Computed properties of V8NiPd2Pt (C2/m)

This crystal was modelled from V2Pd (Fmmm; itself a constructed crystal) by replacing 50% of the Pd by Ni in an ordered pattern, then replacing 50% of the Ni by Pt in an ordered pattern.

We optimised the atoms and lattice with plane-wave r2SCAN in our DFT code, keeping the symmetry. For comparison we relaxed it with the hybrid HSE06 (our DFT code) and PBEsol (our DFT code).

Computing times, on virtual CPUs of a shared AMD EPYC server
Method | k-points | One run
r2SCAN (our DFT code) | 7×7×5 | 1.9 min on 1 CPU
PBEsol (our DFT code) | 7×7×5 | 75 s on 1 CPU
r2SCAN (our DFT code, second run) | 7×7×5 | 70 s on 1 CPU
HSE03 (our DFT code) | 7×7×5 | 64 s on 8 CPUs
HSE06 (our DFT code) | 7×7×5 | 66 s on 8 CPUs
One run is the wall time to compute the 12-atom cell from scratch, at fixed geometry with those k-points, plus any analysis of its bands, orbitals and charges, which differs between methods.

The properties listed below are for a state with no moment on Ni. HSE06 tends to make a metal's bands too wide and its moments too large, so a GGA is often nearer to measurement. The density of states is a broadened average over interpolated bands, and can be 20% or more from the value at the Fermi level itself.

The crystal is monoclinic (C2/m). Its primitive cell in extended XYZ format, in Å:
12
Lattice="-1.248 3.8084 3.3508 -1.248 3.8084 -3.3508 -6.3184 0.0398 0" pbc="T T T"
V -5.672 4.471 1.605
V -5.672 4.471 -1.605
V -5.022 2.557 0
V -6.27 6.402 0
V -2.545 1.254 0
V -3.792 5.1 0
V -3.142 3.186 -1.605
V -3.142 3.186 1.605
Pt 0 0 0
Ni -1.248 3.808 0
Pd -0.624 1.904 -1.675
Pd -0.624 1.904 1.675

Formation energy (eV/atom): r2SCAN gives −0.202, HSE06 gives −0.229, PBEsol gives −0.199
Volume per atom (Å³): r2SCAN gives 13.41, HSE06 gives 13.23, PBEsol gives 13.17
Bulk modulus (GPa): PBEsol gives 221
Density of states within 0.4 eV of E_F (states/eV per atom): r2SCAN gives 1.00, HSE06 gives 0.74, PBEsol gives 1.03

It has no band gap in r2SCAN, and the states at the Fermi level are mainly V d. It has none in HSE03 or HSE06 either. VdW-DF2 in the program VASP disagrees on the volume per atom, giving 14.56 Å³.

At 0 K, r2SCAN finds no imaginary vibration at the zone centre. Its r2SCAN energy of mixing from V4NiPd and V4PdPt in the Cmmm structure is +5 meV/atom.